Relaxed crystal structures

K3FeO4 (I-42m), relaxed in r2SCAN+U:
{"group": "I-42m", "cell": {"a": 6.523, "c": 7.023}, "sites": [["K", "2b", 0, 0, 0.5], ["K", "4d", 0, 0.5, 0.25], ["Fe", "2a", 0, 0, 0], ["O", "8i", 0.1433, 0.1433, 0.1567]]}

Cs2ZnFeO4 (I-4), relaxed in r2SCAN+U:
{"group": "I-4", "cell": {"a": 6.117, "c": 7.681}, "sites": [["Cs", "2b", 0, 0, 0.5], ["Cs", "2d", 0, 0.5, 0.75], ["Fe", "2a", 0, 0, 0], ["Zn", "2c", 0, 0.5, 0.25], ["O", "8g", 0.0843, 0.2445, 0.1146]]}

Cs2MgFeO4 (I-4), relaxed in r2SCAN+U:
{"group": "I-4", "cell": {"a": 6.124, "c": 7.756}, "sites": [["Cs", "2b", 0, 0, 0.5], ["Cs", "2d", 0, 0.5, 0.75], ["Fe", "2a", 0, 0, 0], ["Mg", "2c", 0, 0.5, 0.25], ["O", "8g", 0.0809, 0.2457, 0.1102]]}

Cs2CdFeO4 (I-4), relaxed in r2SCAN+U:
{"group": "I-4", "cell": {"a": 6.328, "c": 7.716}, "sites": [["Cs", "2b", 0, 0, 0.5], ["Cs", "2d", 0, 0.5, 0.75], ["Fe", "2a", 0, 0, 0], ["Cd", "2c", 0, 0.5, 0.25], ["O", "8g", 0.1139, 0.2276, 0.1053]]}

Cs2MnFeO4 (I-4), relaxed in r2SCAN+U:
{"group": "I-4", "cell": {"a": 6.147, "c": 7.651}, "sites": [["Cs", "2b", 0, 0, 0.5], ["Cs", "2d", 0, 0.5, 0.75], ["Fe", "2a", 0, 0, 0], ["Mn", "2c", 0, 0.5, 0.25], ["O", "8g", 0.0793, 0.2404, 0.1398]]}

Cs2NiFeO4 (I-4), relaxed in r2SCAN+U:
{"group": "I-4", "cell": {"a": 5.934, "c": 8.223}, "sites": [["Cs", "2b", 0, 0, 0.5], ["Cs", "2d", 0, 0.5, 0.75], ["Fe", "2a", 0, 0, 0], ["Ni", "2c", 0, 0.5, 0.25], ["O", "8g", 0.0683, 0.2504, 0.1255]]}

Cs2LiFeO4 (I-4), relaxed in r2SCAN+U:
{"group": "I-4", "cell": {"a": 5.76, "c": 8.635}, "sites": [["Cs", "2b", 0, 0, 0.5], ["Cs", "2d", 0, 0.5, 0.75], ["Fe", "2a", 0, 0, 0], ["Li", "2c", 0, 0.5, 0.25], ["O", "8g", 0.0498, 0.2235, 0.1269]]}

FeRuO4 (Cmmm), relaxed in r2SCAN+U:
{"group": "Cmmm", "cell": {"a": 6.608, "b": 6.39, "c": 2.986}, "sites": [["Fe", "2a", 0, 0, 0], ["Ru", "2c", 0.5, 0, 0.5], ["O", "4g", 0.3069, 0, 0], ["O", "4j", 0, 0.201, 0.5]]}
